Relaxed surfaces of Y2Cu2Pb (Cmmm)

Miller indices refer to the conventional cell with roughly a = 4.4 Å, b = 14.1 Å, c = 3.6 Å. A slab's termination, or an adsorbate's site, needn't be the most stable one. Unless it was free, the lattice is the bulk crystal's, which may come from another functional.

A (041) slab with O added as an adsorbate (12 Cu, 1 O, 6 Pb and 12 Y atoms), relaxed in RPBE with the first 16 atoms held:
31
Lattice="8.8003 0 0 2.2001 10.2303 0 0 0 21.3289" pbc="T T F"
Cu 4.4 5.568 6.439
Cu 8.8 5.568 6.439
Pb 4.4 0.838 6.875
Pb 8.8 0.838 6.875
Y 4.4 8.604 6.944
Y 8.8 8.604 6.944
Y 2.2 3.44 7.024
Y 6.6 3.44 7.024
Cu 2.2 6.454 7.163
Cu 6.6 6.454 7.163
Cu 4.4 2.889 8.93
Cu 8.8 2.889 8.93
Y 4.4 5.777 9.196
Y 8.8 5.777 9.196
Pb 2.2 8.477 9.414
Pb 6.6 8.477 9.414
Y 2.193 0.863 9.633
Y 6.605 0.893 9.651
Cu 2.205 3.753 9.867
Cu 6.597 3.839 9.874
Cu 4.394 0.19 11.651
Cu 8.8 0.414 11.737
Y 4.448 3.283 11.778
Y 8.749 3.281 11.783
Pb 2.201 5.633 11.895
Pb 6.594 5.976 11.918
Y 4.009 8.342 12.217
Y 9.194 8.335 12.211
Cu 2.269 1.281 12.34
Cu 6.526 1.24 12.375
O 2.2 8.828 13.112

A (041) slab with O added as an adsorbate (12 Cu, 1 O, 6 Pb and 12 Y atoms), relaxed in RPBE with the first 16 atoms held:
31
Lattice="8.8003 0 0 2.2001 10.2303 0 0 0 21.3289" pbc="T T F"
Cu 4.4 5.568 6.439
Cu 8.8 5.568 6.439
Pb 4.4 0.838 6.875
Pb 8.8 0.838 6.875
Y 4.4 8.604 6.944
Y 8.8 8.604 6.944
Y 2.2 3.44 7.024
Y 6.6 3.44 7.024
Cu 2.2 6.454 7.163
Cu 6.6 6.454 7.163
Cu 4.4 2.889 8.93
Cu 8.8 2.889 8.93
Y 4.4 5.777 9.196
Y 8.8 5.777 9.196
Pb 2.2 8.477 9.414
Pb 6.6 8.477 9.414
Y 2.191 0.924 9.599
Y 6.614 0.949 9.606
Cu 2.199 3.925 9.768
Cu 6.599 3.812 9.967
Cu 8.774 0.24 11.608
Cu 4.421 0.296 11.58
Pb 2.18 6.14 11.785
Pb 6.62 5.832 11.947
Y 4.481 8.369 11.893
Y 8.726 8.411 11.902
Y 4.075 3.304 11.994
Y 9.118 3.288 11.997
Cu 6.603 1.246 12.348
Cu 2.197 0.967 12.445
O 2.197 2.937 12.943

A (041) slab (12 Cu, 6 Pb and 12 Y atoms), relaxed in RPBE with the first 16 atoms held:
30
Lattice="8.8003 0 0 2.2001 10.2303 0 0 0 21.3289" pbc="T T F"
Cu 4.4 5.568 6.439
Cu 8.8 5.568 6.439
Pb 4.4 0.838 6.875
Pb 8.8 0.838 6.875
Y 4.4 8.604 6.944
Y 8.8 8.604 6.944
Y 2.2 3.44 7.024
Y 6.6 3.44 7.024
Cu 2.2 6.454 7.163
Cu 6.6 6.454 7.163
Cu 4.4 2.889 8.93
Cu 8.8 2.889 8.93
Y 4.4 5.777 9.196
Y 8.8 5.777 9.196
Pb 2.2 8.477 9.414
Pb 6.6 8.477 9.414
Y 2.202 0.941 9.634
Y 6.599 0.942 9.637
Cu 2.201 3.827 9.907
Cu 6.6 3.826 9.907
Cu 4.398 0.267 11.678
Cu 8.797 0.28 11.66
Y 4.401 3.282 11.81
Y 8.801 3.286 11.814
Pb 6.598 5.885 11.946
Y 4.392 8.361 11.883
Y 8.8 8.363 11.883
Pb 2.198 5.883 11.962
Cu 2.198 1.163 12.392
Cu 6.598 1.169 12.394

A (111) slab with O added as an adsorbate (6 Cu, 1 O, 3 Pb and 6 Y atoms), relaxed in RPBE with the first 8 atoms held:
16
Lattice="5.7431 0 0 -1.6856 7.2229 0 0 0 21.9835" pbc="T T F"
Cu 4.598 3.947 6.663
Pb -1.16 6.792 6.696
Y 1.735 4.935 6.781
Y 3.486 1.318 7.405
Cu 0.581 2.315 7.461
Cu 2.246 3.279 9.101
Y -0.664 4.207 9.43
Pb 2.185 6.116 9.742
Y 1.01 0.727 10.018
Cu 3.915 1.754 10.259
Cu 0.004 2.72 11.792
Y 2.877 3.539 12.368
Pb 0.091 5.469 12.624
Y 4.391 0.308 12.815
Cu 1.469 1.009 12.875
O 3.211 1.857 13.585

A (111) slab with O added as an adsorbate (6 Cu, 1 O, 3 Pb and 6 Y atoms), relaxed in RPBE with the first 8 atoms held:
16
Lattice="5.7431 0 0 -1.6856 7.2229 0 0 0 21.9835" pbc="T T F"
Cu 4.598 3.947 6.663
Pb -1.16 6.792 6.696
Y 1.735 4.935 6.781
Y 3.486 1.318 7.405
Cu 0.581 2.315 7.461
Cu 2.246 3.279 9.101
Y -0.664 4.207 9.43
Pb 2.185 6.116 9.742
Y 0.938 0.761 9.979
Cu 3.789 1.737 10.472
Cu -0.074 2.731 11.927
Y 2.788 3.855 12.334
Pb 0.007 5.628 12.295
Cu 1.704 1.136 12.672
Y 4.556 0.056 12.961
O 3.157 5.389 13.675

A (111) slab (6 Cu, 3 Pb and 6 Y atoms), relaxed in RPBE with the first 8 atoms held:
15
Lattice="5.7431 0 0 -1.6856 7.2229 0 0 0 21.9835" pbc="T T F"
Cu 4.598 3.947 6.663
Pb -1.16 6.792 6.696
Y 1.735 4.935 6.781
Y 3.486 1.318 7.405
Cu 0.581 2.315 7.461
Cu 2.246 3.279 9.101
Y -0.664 4.207 9.43
Pb 2.185 6.116 9.742
Y 0.975 0.796 10.051
Cu 3.805 1.731 10.385
Cu -0.272 2.686 12.021
Y 2.559 3.697 12.074
Y 4.326 0.085 12.708
Cu 1.467 1.06 12.807
Pb -0.221 5.436 12.805

A (010) slab with O added as an adsorbate (8 Cu, 1 O, 4 Pb and 8 Y atoms), relaxed in RPBE with the first 12 atoms held:
21
Lattice="3.6907 4.4002 0 -3.6907 4.4002 0 0 0 27.5542" pbc="T T F"
Pb -1.845 2.2 6.298
Pb 1.845 2.2 6.298
Y 0 0 8.254
Y 0 4.4 8.254
Cu -1.845 2.2 9.25
Cu 1.845 2.2 9.25
Cu -1.845 4.4 10.578
Cu 1.845 4.4 10.578
Y 0 2.2 11.571
Y 0 6.6 11.571
Pb -1.845 4.4 13.483
Pb 1.845 4.4 13.483
Y -0.001 2.199 15.419
Y 0 6.598 15.419
Cu -1.847 4.398 16.433
Cu 1.846 4.398 16.38
Cu -1.846 2.234 17.641
Cu -1.846 6.562 17.64
Y 0.139 4.397 18.742
Y 3.551 4.396 18.743
O 1.844 4.387 19.877
